Relaxed structures: MgTi on amorphous SiO2

The learned potential PET-MAD made the oxide and the electrode by melting and quenching. DFT then relaxed the atoms toward forces of 0.1 eV/Å.

A periodic stack of oxide and electrode (Mg30O68Si34Ti29), relaxed in r2SCAN:
161
Lattice="10.5 0 0 0 10.5 0 0 0 26.154" pbc="T T T"
Si 2.027 7.115 0.124
O 1.589 5.548 0.191
O 6.22 7.635 0.22
O 8.125 3.113 0.295
O 8.638 8.813 0.418
Si 4.794 8.391 0.501
Si 2.619 2.374 0.75
O 6.284 1.33 1.065
Si 7.575 7.802 1.093
O 8.352 6.375 1.374
O 1.562 7.984 1.409
Si 7.666 2.085 1.498
O 1.821 1.27 1.609
O 3.309 3.441 1.755
O 8.819 0.984 1.883
O 4.553 8.539 2.092
O 7.091 8.277 2.564
O 7.297 2.91 2.848
O 10.362 9.339 2.774
Si 8.622 6.017 2.915
Si 1.371 8.673 2.877
Si 9.537 0.208 3.148
Si 1.761 1.02 3.204
Si 5.629 8.482 3.301
Si 3.423 3.5 3.368
O 9.618 4.765 3.422
O 2.255 9.973 3.36
O 0.229 1.177 3.742
O 2.761 4.923 3.761
O 7.259 5.856 3.782
O 9.563 7.076 3.805
O 2.634 2.176 3.943
O 4.937 3.436 3.884
O 1.908 7.51 3.91
O 5.82 9.843 4.103
Si 6.43 2.913 4.23
O 5.064 7.399 4.334
O 8.436 10.431 4.282
Si 10.013 5.767 4.694
Si 2.362 6.168 4.704
Si 6.978 0.013 5.019
O 6.439 1.526 5.002
O 7.068 3.861 5.365
Si 7.3 5.436 5.369
O 0.931 5.718 5.421
O 8.889 5.635 5.898
O 3.459 6.28 5.905
Si 4.921 7.268 6.013
O 6.21 6.191 6.257
O 7.09 9.884 6.489
Mg 0.689 2.09 6.747
Mg 3.367 4.768 7.656
Mg 10.166 5.241 7.706
Mg 8.636 10.223 7.717
Mg 5.54 9.384 7.835
Mg 3.556 1.643 8.221
Mg 2.68 8.294 8.524
Ti 9.214 2.507 8.968
Mg 6.998 4.571 9.025
Ti 1.279 3.324 9.243
Mg 0.988 0.369 9.26
Mg 6.27 1.501 9.504
Ti 4.677 6.532 9.826
Mg 7.59 7.542 9.985
Mg 10.481 7.824 10.032
Ti 2.122 5.512 10.172
Ti 4.472 3.843 10.374
Ti 9.693 4.834 10.386
Ti 3.885 10.324 10.501
Mg 8.464 10.484 10.725
Ti 10.389 2.241 11.369
Ti 2.788 7.822 11.365
Ti 2.687 2.239 11.495
Ti 7.841 3.023 11.691
Ti 6.403 5.534 11.652
Ti 5.308 8.281 11.864
Mg 0.925 9.974 12.041
Ti 5.376 1.985 12.258
Ti 1.036 4.217 12.568
Mg 3.796 5.437 12.71
Ti 8.765 5.429 12.734
Ti 0.767 6.821 12.742
Ti 8.675 8.208 12.774
Ti 6.655 10.064 13.12
Mg 3.628 0.043 13.33
Ti 8.883 0.997 13.488
Ti 1.006 1.753 13.922
Ti 6.655 4.095 13.972
Ti 6.517 7.122 14.146
Ti 3.42 7.889 14.18
Mg 3.679 2.957 14.351
Ti 9.529 3.555 14.581
Mg 0.431 9.088 14.716
Ti 6.668 1.494 14.982
Ti 9.198 6.521 14.997
Mg 1.646 5.437 15.094
Ti 7.924 9.277 15.304
Ti 5.307 9.306 15.514
Mg 4.583 5.637 15.916
Mg 2.594 0.106 16.122
Mg 9.699 1.041 16.268
Mg 1.491 3.005 16.566
Mg 7.504 4.147 16.696
Mg 4.836 2.391 17.013
Mg 2.187 7.628 16.956
Mg 7.067 7.241 17.136
Mg 10.263 5.49 17.494
Mg 7.094 0.043 17.732
Mg 9.816 8.586 17.689
O 3.093 9.387 19.851
O 3.105 1.737 20.029
O 4.398 4.214 20.017
O 7.583 0.085 20.085
O 4.753 6.993 20.137
O 9.71 8.799 20.258
Si 4.279 8.506 20.575
Si 2.718 0.286 20.655
O 5.576 1.956 20.653
Si 4.158 2.768 20.749
O 5.379 9.723 20.677
O 1.111 0.217 20.824
Si 4.683 5.549 20.942
Si 6.261 0.552 20.983
Si 8.357 9.438 20.993
Si 0.154 9.583 21.417
O 7.319 8.423 21.721
O 6.001 5.133 21.871
O 3.417 5.61 21.974
O 3.465 0.282 22.13
O 3.739 8.234 22.09
O 9.311 10.22 22.098
O 3.627 3.066 22.267
O 6.923 0.73 22.455
O 0.894 8.65 22.504
Si 3.37 4.448 23.112
Si 3.863 9.505 23.08
Si 6.689 8.331 23.247
Si 6.067 5.332 23.521
O 5.441 9.387 23.539
O 6.025 6.933 23.611
O 8.267 2.599 23.831
Si 7.303 1.305 23.919
O 1.964 4.521 23.898
O 4.674 4.683 24.087
O 8.043 8.454 24.117
Si 1.189 8.879 24.09
O 2.687 9.534 24.211
O 7.339 4.844 24.423
O 5.88 1.556 24.646
O 10.434 9.673 24.753
O 8.095 0.343 24.949
O 1.257 7.504 24.904
Si 8.45 3.757 24.967
O 9.971 4.378 24.991
Si 8.861 9.445 25.093
Si 1.09 4.408 25.273
O 1.511 3.003 25.931
Si 5.243 0.984 26.025
O 3.814 1.712 26.072
O 3.612 7.45 26.064
O 4.926 9.894 26.069

A periodic stack of oxide and electrode (Mg30O68Si34Ti29), relaxed in r2SCAN:
161
Lattice="10.5 0 0 0 10.5 0 0 0 26.8641" pbc="T T T"
O 3.392 0.754 0.051
O 2.284 4.392 0.663
O 9.677 8.375 1.065
O 4.898 9.351 1.083
Si 0.148 7.099 1.288
Si 6.273 8.56 1.307
Si 3.839 0.01 1.395
O 7.452 9.637 1.536
O 9.777 5.749 1.564
O 9.695 0.399 1.968
O 1.297 2.15 1.981
O 2.546 9.738 1.991
Si 2.032 3.622 2.089
Si 8.964 9.454 2.067
O 4.53 1.115 2.359
O 9.475 3.118 2.409
O 1.08 7.57 2.538
Si 10.338 1.73 2.625
O 6.101 7.574 2.605
Si 9.954 4.644 2.738
O 3.41 3.397 2.889
O 1.058 4.538 3.012
Si 2.286 8.522 3.04
O 3.553 7.517 3.167
Si 4.104 2.094 3.564
O 8.868 8.836 3.566
Si 4.999 7.914 3.78
O 9.2 5.304 3.972
O 10.486 1.327 4.205
O 5.061 9.459 4.244
O 5.359 2.732 4.403
O 2.014 9.275 4.452
O 3.151 1.286 4.57
O 8.068 2.752 4.691
Si 6.61 3.371 5.12
O 6.824 5.008 5.109
Si 8.492 8.768 5.155
Si 8.392 5.585 5.318
O 5.182 7.354 5.333
Si 2.692 10.444 5.39
O 8.532 7.168 5.63
O 7.082 9.352 5.632
Si 10.406 0.665 5.69
O 9.637 9.741 5.824
Si 5.388 9.096 5.971
Si 8.616 2.947 6.248
O 1.412 0.499 6.266
O 3.866 9.881 6.338
O 9.047 4.521 6.422
O 9.642 1.793 6.641
O 6.974 2.904 6.741
Mg 4.773 6.258 7.003
Mg 2.546 3.067 8.001
Mg 5.833 3.107 8.412
Mg 1.594 6.625 8.516
Mg 6.148 9.427 8.714
Mg 9.217 8.892 9.325
Ti 3.867 5.003 9.617
Mg 6.879 6.074 9.698
Ti 4.234 7.538 9.664
Mg 0.85 4.332 10.2
Mg 3.973 1.152 10.262
Mg 0.424 1.405 10.268
Mg 1.672 9.142 10.267
Mg 7.285 0.798 11.018
Mg 8.722 3.677 11.12
Ti 9.748 6.922 11.348
Mg 5.749 3.435 11.411
Ti 2.325 6.36 11.434
Ti 7.239 8.377 11.684
Ti 4.315 8.986 11.811
Ti 4.93 6.258 11.935
Ti 2.985 3.719 12.203
Ti 9.777 9.774 12.151
Ti 2.167 0.467 12.655
Mg 7.514 5.592 13.05
Ti 1.183 8.222 12.985
Ti 0.197 5.435 13.135
Ti 4.971 0.85 13.212
Mg 10.381 2.166 13.399
Mg 7.385 2.622 13.845
Ti 7.596 10.206 13.798
Ti 9.048 7.853 13.923
Ti 3.449 6.193 13.993
Ti 5.846 8.17 14.085
Ti 4.695 3.801 14.229
Ti 3.336 9.339 14.408
Ti 1.759 4.174 14.682
Ti 0.39 9.878 14.83
Ti 3.046 1.663 15.011
Ti 1.382 7.054 15.388
Mg 9.26 4.284 15.479
Mg 6.486 5.795 15.909
Ti 5.229 0.332 15.991
Ti 3.583 4.939 16.449
Mg 8.165 1.175 16.508
Mg 0.595 1.895 16.491
Mg 7.412 8.826 16.507
Ti 5.809 3.01 16.594
Mg 4.489 7.881 16.738
Ti 2.608 10.213 16.902
Mg 9.46 6.741 17.032
Ti 3.479 2.289 17.724
Mg 10.251 9.593 17.691
Mg 1.067 4.547 17.853
Mg 7.989 3.846 18.232
Mg 2 7.489 18.261
Ti 5.843 1.209 18.593
Mg 4.916 4.663 18.902
Mg 4.022 9.617 19.291
O 0.03 3.743 19.684
O 5.589 0.021 20.279
Si 3.528 2.634 20.428
O 8.213 4.88 20.44
O 5.704 6.164 20.515
Si 9.803 4.718 20.836
O 10.367 1.104 20.889
O 4.196 4.194 20.887
O 10.133 8.829 20.884
Si 0.457 2.616 20.959
O 2.014 2.684 21.181
Si 7.175 5.896 21.228
O 10.393 6.171 21.235
O 8.029 7.22 21.54
Si 5.028 0.408 21.745
O 4.298 1.833 21.683
Si 9.632 7.525 21.728
Si 10.364 10.222 21.746
Si 4.933 5.287 21.792
O 10.097 3.601 21.981
O 3.897 9.733 22.075
O 6.441 5.071 22.459
O 1.272 10.043 22.523
O 9.047 10.193 22.73
O 3.944 5.978 22.83
O 6.11 0.488 22.963
Si 2.686 9.571 23.158
O 9.857 7.853 23.321
O 2.618 8.032 23.677
Si 8.959 9.082 23.953
O 10.259 1.977 24.06
Si 3.615 6.848 24.172
O 7.558 8.358 24.32
O 3.01 10.484 24.433
Si 6.149 0.827 24.552
O 5.019 7.495 24.676
O 7.635 1.418 24.942
O 4.875 1.773 24.966
Si 9.246 1.174 25.127
O 9.46 10.036 25.185
O 2.183 2.301 25.256
Si 0.614 2.707 25.297
O 2.909 5.872 25.271
Si 6.24 8.373 25.283
Si 3.384 1.221 25.387
O 5.871 9.948 25.37
O 0.682 4.331 25.479
Si 1.736 5.317 26.278
O 10.05 1.957 26.363
O 1.037 6.676 26.85
O 6.559 7.789 26.764

A periodic stack of oxide and electrode (Mg30O68Si34Ti29), relaxed in r2SCAN:
161
Lattice="10.5 0 0 0 10.5 0 0 0 27.016" pbc="T T T"
Si 2.737 5.193 0.072
O 0.546 1.843 0.367
Si 1.28 9.315 0.546
O 1.205 5.294 0.626
Si 0.101 6.483 0.746
O 0.889 7.852 1.049
O 3.638 4.329 1.128
Si 3.759 2.696 1.204
O 6.202 8.236 1.433
O 5.141 2.112 1.815
O 1.393 10.322 1.805
Si 1.084 1.418 1.852
O 9.554 6.357 1.97
O 2.492 2.181 2.095
O 6.883 0.078 2.535
Si 6.688 8.957 2.805
Si 6.005 1.399 2.987
O 10.436 1.724 2.96
O 8.088 8.209 3.293
Si 9.184 6.981 3.417
O 6.869 2.583 3.705
O 5.463 8.818 3.895
O 5.022 0.841 4.131
O 8.539 5.746 4.247
O 0.086 7.284 4.24
Si 10.138 1.992 4.543
O 2.929 10.019 4.649
O 10.233 3.616 4.723
Si 4.579 9.91 4.778
O 4.249 4.22 4.989
O 8.655 1.604 5.177
O 0.8 1.16 5.294
Si 7.321 2.606 5.277
Si 9.236 4.755 5.317
O 2.15 5.813 5.483
Si 0.815 6.76 5.619
Si 2.217 0.527 5.733
O 7.957 3.967 5.944
O 3.302 1.743 5.991
Si 4.361 2.956 6.056
Si 3.579 5.284 6.088
O 5.923 2.442 6.151
O 10.181 5.699 6.299
O 4.883 9.69 6.336
O 1.103 7.984 6.577
O 4.405 6.445 6.801
O 3.647 3.966 7.232
Mg 5.522 8.081 7.24
O 2.064 10.296 7.166
Si 1.547 8.771 8.027
Mg 3.9 10.332 8.15
Mg 0.116 5.581 8.522
Mg 4.097 6.315 8.905
Mg 8.283 3.683 8.988
Mg 7.889 10.008 9.054
Mg 2.756 3.382 9.15
Mg 7.519 7.048 9.353
Mg 0.571 0.557 9.836
Mg 5.717 1.649 9.964
Ti 10.444 8.18 10.12
Ti 2.764 8.441 10.234
Ti 5.332 8.947 10.396
Ti 0.246 3.562 10.844
Ti 1.59 6.127 10.993
Mg 8.419 1.763 11.122
Mg 6.462 4.518 11.122
Ti 9.382 5.711 11.058
Ti 3.367 0.536 11.316
Ti 8.912 9.432 11.714
Mg 4.431 6.467 11.825
Mg 3.298 3.572 12.133
Ti 1.129 9.579 12.274
Ti 7.266 7.28 12.379
Ti 6.414 10.02 12.536
Ti 0.823 1.687 12.673
Ti 3.844 9.017 12.876
Ti 10.344 7.289 13.02
Mg 5.883 2.332 13.115
Ti 8.755 3.963 13.128
Ti 0.837 4.725 13.256
Mg 8.565 1.156 13.91
Ti 3.204 1.221 14.081
Ti 5.635 5.005 14.085
Mg 2.673 6.74 14.309
Ti 8.455 8.883 14.295
Ti 5.705 7.716 14.536
Ti 8.258 6.157 14.727
Ti 0.659 10.366 14.91
Ti 10.478 2.806 15.046
Ti 2.677 3.907 15.243
Mg 5.973 0.188 15.381
Ti 7.525 3.534 15.672
Ti 10.448 7.748 15.796
Ti 0.323 5.291 15.868
Ti 4.89 2.901 15.955
Mg 3.298 9.257 15.955
Ti 5.442 5.548 16.58
Mg 8.839 0.6 16.884
Mg 2.349 1.482 16.885
Mg 7.247 8.327 16.993
Mg 2.434 6.726 17.309
Mg 8.483 5.738 17.611
Mg 10.273 3.146 17.951
Mg 3.322 4.066 18.104
Mg 0.646 9.519 18.111
Mg 5.242 1.028 18.336
Mg 6.423 3.72 18.639
Mg 5.188 6.846 18.999
Si 9.397 0.844 19.698
O 6.2 2.116 19.788
O 10.117 2.475 20.002
O 0.042 10.093 20.254
O 0.264 7.421 20.819
O 8.278 0.892 20.93
O 0.811 4.692 21
Si 6.708 1.3 21.069
O 5.771 10.433 21.106
Si 10.424 3.335 21.354
Si 0.122 8.943 21.438
Si 0.837 6.172 21.714
O 9.15 3.91 22.235
O 2.325 6.635 22.202
O 4.074 8.644 22.2
O 9.228 9.018 22.226
O 0.695 2.305 22.351
O 1.435 9.091 22.422
O 6.495 2.031 22.527
Si 5.329 9.632 22.452
Si 2.68 8.101 22.84
O 6.628 8.769 22.925
O 10.402 6.045 23.044
Si 8.164 8.995 23.419
O 4.89 0.262 23.548
Si 9.572 4.755 23.586
Si 5.641 1.686 23.866
Si 0.777 2.396 23.968
O 8.217 10.399 24.207
O 4.699 2.933 24.279
O 2.304 2.252 24.389
O 0.085 3.797 24.421
O 8.587 7.832 24.427
O 2.875 7.962 24.445
O 8.384 5.258 24.562
O 0.055 1.209 24.761
O 6.457 1.445 25.243
Si 3.423 2.964 25.273
Si 8.457 6.624 25.461
Si 7.596 0.387 25.623
O 2.894 4.444 25.653
Si 3.436 8.045 25.964
O 5.01 8.352 25.992
Si 10.243 0.924 26.311
O 9.779 6.545 26.38
O 7.156 6.894 26.387
O 8.671 1.172 26.527
O 7.178 9.588 26.466
O 0.107 9.87 26.59
O 3.68 2.175 26.675
O 2.669 9.237 26.743
O 3.257 6.687 26.82
Si 6.374 8.249 26.839

A periodic stack of oxide and electrode (Mg30O68Si34Ti29), relaxed in r2SCAN:
161
Lattice="10.5 0 0 0 10.5 0 0 0 26.1889" pbc="T T T"
Si 1.493 1.923 0.187
Si 7.45 3.706 0.389
O 6.102 4.596 0.423
O 3.444 8.358 0.598
O 0.165 2.571 0.86
Si 4.596 4.974 0.903
O 8.716 4.41 1.11
O 2.702 1.827 1.237
O 7.215 2.313 1.183
O 8.101 8.36 1.517
Si 10.108 3.836 1.695
O 0.718 5.004 1.667
O 4.497 6.324 1.786
O 4.125 3.863 1.964
Si 3.475 7.543 2.033
O 5.086 1.495 2.414
Si 3.722 2.37 2.355
O 1.955 7.134 2.396
Si 6.605 1.992 2.628
Si 0.766 6.152 2.815
O 9.807 6.842 2.885
Si 8.972 8.232 2.888
O 10.072 9.425 2.867
O 7.496 0.819 3.347
O 9.916 3.45 3.273
O 3.984 8.323 3.339
O 6.67 3.327 3.609
O 3.058 2.399 3.825
O 1.41 0.417 3.962
O 1.024 5.328 4.216
O 8.039 8.454 4.204
Si 0.277 9.802 4.286
Si 0.142 4.023 4.619
O 4.874 10.316 4.606
Si 8.161 0.723 4.816
Si 2.059 1.618 4.817
Si 4.498 8.739 4.801
O 9.618 0.184 5.083
O 0.691 8.546 5.123
Si 6.813 3.162 5.225
O 0.946 2.748 5.284
O 5.771 7.869 5.295
O 8.198 2.26 5.39
O 8.048 6.289 5.516
O 5.547 2.212 5.626
Si 7.402 7.758 5.579
Si 5.526 0.626 5.817
O 9.61 4.352 5.814
O 7.079 0.067 5.869
O 3.369 8.822 6.017
O 2.74 1.004 6.141
O 6.917 4.303 6.335
Si 8.474 5.256 6.749
Mg 1.489 7.965 6.733
Mg 9.62 2.586 6.944
O 7.746 8.268 7.075
Si 3.151 10.194 7.131
O 4.866 0.167 7.225
Mg 7.477 9.995 7.89
Ti 6.67 4.02 8.481
Mg 10.341 0.02 8.573
Mg 5.112 1.252 9.011
Mg 1.416 2.997 9.017
Ti 8.451 7.302 9.126
Ti 9.243 4.617 9.263
Mg 1.076 6.396 9.282
Ti 8.203 2.114 9.446
Mg 5.225 7.381 9.687
Mg 2.467 9.638 9.672
Ti 4.062 4.494 10.175
Ti 8.177 0.004 10.621
Ti 7.037 5.321 10.735
Ti 10.272 8.758 10.935
Ti 5.917 2.838 11.057
Ti 0.128 1.251 11.199
Ti 3.107 1.905 11.304
Mg 4.907 9.907 11.485
Mg 1.272 4.241 11.639
Ti 7.594 8.225 11.624
Ti 9.39 6.161 11.665
Mg 2.528 7.059 11.827
Ti 8.826 3.14 11.944
Ti 1.832 10.091 12.645
Mg 5.317 6.618 12.723
Mg 6.837 1.042 12.875
Ti 4.162 3.922 12.881
Ti 9.546 10.118 13.148
Ti 7.082 4.285 13.396
Ti 1.136 2.009 13.663
Ti 3.928 1.249 13.82
Mg 0.579 7.849 14.172
Mg 3.939 8.729 14.158
Mg 10.126 4.641 14.306
Mg 8.141 7.024 14.473
Ti 8.809 1.888 14.799
Mg 2.64 5.727 14.947
Ti 5.476 5.024 15.121
Ti 7.39 9.975 15.06
Ti 6.157 2.245 15.391
Ti 2.147 0.215 15.516
Ti 10.05 10.229 16.017
Mg 3.307 2.969 16.103
Mg 5.681 7.678 16.186
Ti 4.824 0.126 16.285
Mg 0.27 2.556 16.701
Mg 7.828 4.298 16.831
Mg 0.181 6.204 16.881
Mg 2.783 8.149 17.011
Ti 7.797 0.797 17.207
Ti 4.939 5.147 17.457
Mg 8.351 8.324 17.472
Mg 5.199 2.101 18.263
Mg 2.475 0.648 18.351
O 6.644 4.777 18.537
Mg 5.599 9.398 18.71
Si 3.521 4.132 19.156
Mg 10.249 10.385 19.18
O 1.28 1.061 19.963
O 4.979 3.303 19.972
Si 6.42 4.098 19.981
O 2.276 3.542 20.079
O 7.567 2.91 20.153
O 10.178 3.079 20.627
Si 1.23 2.494 20.714
O 9.071 0.789 21.148
Si 8.778 2.429 21.097
O 6.486 5.154 21.222
O 8.46 6.9 21.303
O 10.378 9.059 21.295
Si 9.472 7.881 22.075
Si 7.329 6.106 22.198
O 1.505 2.429 22.334
Si 9.616 10.234 22.258
O 8.321 2.721 22.609
O 8.595 9.085 22.826
O 6.464 7.232 22.995
O 10.318 6.991 23.121
O 8.095 5.237 23.322
O 2.298 4.669 23.498
O 10.384 0.324 23.556
Si 1.334 3.362 23.636
Si 8.681 3.795 23.75
O 10.288 3.815 23.879
O 4.781 9.011 24.333
O 3.039 7.09 24.358
Si 6.102 7.998 24.372
Si 0.131 7.196 24.711
Si 2.506 5.628 24.779
O 0.847 8.652 24.777
O 1.86 2.697 25.012
Si 0.185 10.101 25.021
O 7.906 3.341 25.079
O 7.228 8.772 25.18
O 1.011 5.996 25.316
Si 4.01 7.946 25.321
O 5.366 6.992 25.448
O 9.294 7.272 25.614
O 1.219 0.421 25.899
O 3.485 4.994 25.899
O 9.351 9.918 25.907
Si 8.479 8.576 26.151

A periodic stack of oxide and electrode (Mg30O68Si34Ti29), relaxed in r2SCAN:
161
Lattice="10.5 0 0 0 10.5 0 0 0 26.8789" pbc="T T T"
O 5.44 4.239 0.034
Si 0.568 5.791 0.42
O 1.203 1.565 0.534
Si 0.233 2.873 0.729
O 7.253 9.464 0.776
O 4.569 7.762 0.956
O 0.716 9.521 1.096
O 0.715 4.347 1.161
Si 5.345 4.861 1.51
O 0.28 6.948 1.525
O 6.601 5.957 1.684
O 9.631 2.483 1.868
O 3.896 5.503 1.88
Si 0.904 8.306 2.166
Si 3.865 7.11 2.258
Si 7.25 9.683 2.361
O 2.443 7.865 2.493
O 5.84 10.495 2.586
O 8.673 10.386 2.744
O 5.961 3.953 2.758
O 8.64 4.653 2.925
Si 7.117 5.122 3.01
Si 9.379 3.269 3.26
O 7.129 8.413 3.383
O 0.149 8.858 3.522
O 4.748 7.234 3.604
Si 9.852 10.253 3.873
Si 5.176 0.244 4.022
O 0.507 0.935 3.994
O 0.298 3.533 4.013
O 3.853 1.162 4.134
O 8.474 2.419 4.311
O 6.933 5.994 4.347
Si 6.196 7.456 4.315
O 6.328 1.011 4.861
Si 0.745 2.28 4.941
O 4.822 9.422 4.897
O 9.041 10.487 5.296
O 2.223 2.574 5.499
Si 3.313 1.382 5.668
Si 8.753 1.568 5.688
O 6.207 7.76 5.954
O 10.198 2.158 6.212
O 2.692 0.147 6.404
Si 6.138 1.161 6.456
Si 5.024 8.932 6.524
O 4.667 1.991 6.576
O 7.593 1.81 6.819
O 5.951 10.218 7.132
Mg 2.02 9.246 7.528
Mg 7.196 6.918 7.632
Mg 10.317 6.999 8.105
Mg 4.011 3.138 8.208
Mg 0.501 3.625 8.774
Mg 2.587 5.916 8.761
Mg 4.24 8.408 9.288
Mg 9.171 9.459 9.84
Mg 5.562 5.458 9.919
Mg 1.958 0.744 9.952
Ti 8.531 6.571 10.23
Mg 7.925 3.688 10.388
Ti 1.257 8.132 10.384
Mg 4.99 1.269 10.607
Ti 2.913 3.744 10.747
Ti 0.566 5.591 11.06
Mg 6.331 8.823 11.397
Mg 0.091 2.545 11.538
Ti 3.245 6.463 11.527
Mg 7.867 0.942 11.87
Ti 3.329 9.522 11.974
Ti 5.372 3.436 12.546
Mg 0.487 10.207 12.627
Ti 2.939 1.935 12.683
Mg 6.486 6.318 12.785
Mg 9.383 7.635 12.762
Ti 1.689 4.417 13.105
Mg 8.946 4.538 13.134
Ti 1.767 7.487 13.259
Ti 5.176 0.618 13.549
Ti 4.317 8.423 14.098
Ti 3.865 5.406 14.221
Ti 7.376 2.204 14.356
Mg 7.497 9.408 14.463
Mg 0.299 1.972 14.615
Ti 2.732 0.063 14.796
Ti 4.197 2.674 14.998
Ti 0.361 5.976 14.961
Ti 6.572 4.5 15.15
Ti 0.193 8.636 15.446
Ti 8.508 6.534 15.597
Ti 5.817 6.965 15.698
Ti 1.978 4.051 15.977
Ti 2.728 7.121 15.976
Ti 9.19 3.919 16.281
Ti 5.09 10.287 16.262
Mg 8.676 0.736 16.661
Ti 4.343 4.723 16.821
Ti 6.261 2.437 16.885
Ti 3.613 1.955 17.461
Mg 7.793 8.545 17.498
Mg 2.315 9.639 17.512
Ti 7.117 5.38 17.687
Mg 0.194 6.369 17.799
Mg 0.485 2.136 17.959
Mg 4.788 7.882 18.188
Si 8.344 3.03 18.463
Mg 6.011 0.414 18.873
Mg 2.112 4.263 19.147
Mg 5.305 3.537 19.401
O 1.191 6.07 19.539
O 6.539 5.127 19.622
O 1.295 2.346 19.776
O 8.55 3.492 20.145
Si 7.53 4.568 20.788
Si 1.529 6.411 21.065
O 2.148 0.205 21.24
Si 1.151 1.537 21.157
O 10.165 0.738 21.257
O 2.175 7.921 21.332
O 2.498 5.089 21.477
O 8.213 5.821 21.522
O 9.134 8.34 21.457
O 6.481 3.751 21.776
O 0.248 6.299 22.038
Si 9.598 9.854 21.99
Si 1.946 9.349 22.123
Si 9.243 6.857 22.195
O 1.572 2.679 22.34
O 4.094 3.255 22.685
Si 2.602 3.934 22.667
O 8.21 10.299 22.685
O 0.444 9.397 22.791
Si 5.683 3.07 23.013
O 6.198 1.515 23.176
O 2.874 9.502 23.443
Si 7.505 0.742 23.776
O 8.921 6.783 23.778
O 2.385 4.821 24.053
O 8.636 1.822 24.239
O 5.983 3.799 24.406
O 1.749 7.48 24.567
Si 2.229 9.032 24.86
Si 2.53 6.115 25.047
O 7.192 10.358 25.103
O 4.08 6.535 25.346
Si 8.692 6.528 25.356
O 1.132 10.067 25.472
O 7.503 5.456 25.65
O 5.938 8.244 25.68
Si 8.882 2.038 25.822
Si 6.657 4.084 25.835
O 8.469 8.034 25.916
O 3.409 9.012 25.955
O 10.07 3.084 26.133
O 9.96 5.915 26.141
Si 7.248 9.069 26.099
Si 4.5 7.852 26.225
O 7.522 2.785 26.347
O 9.456 0.636 26.51
O 1.988 5.87 26.545
Si 0.514 0.172 26.85
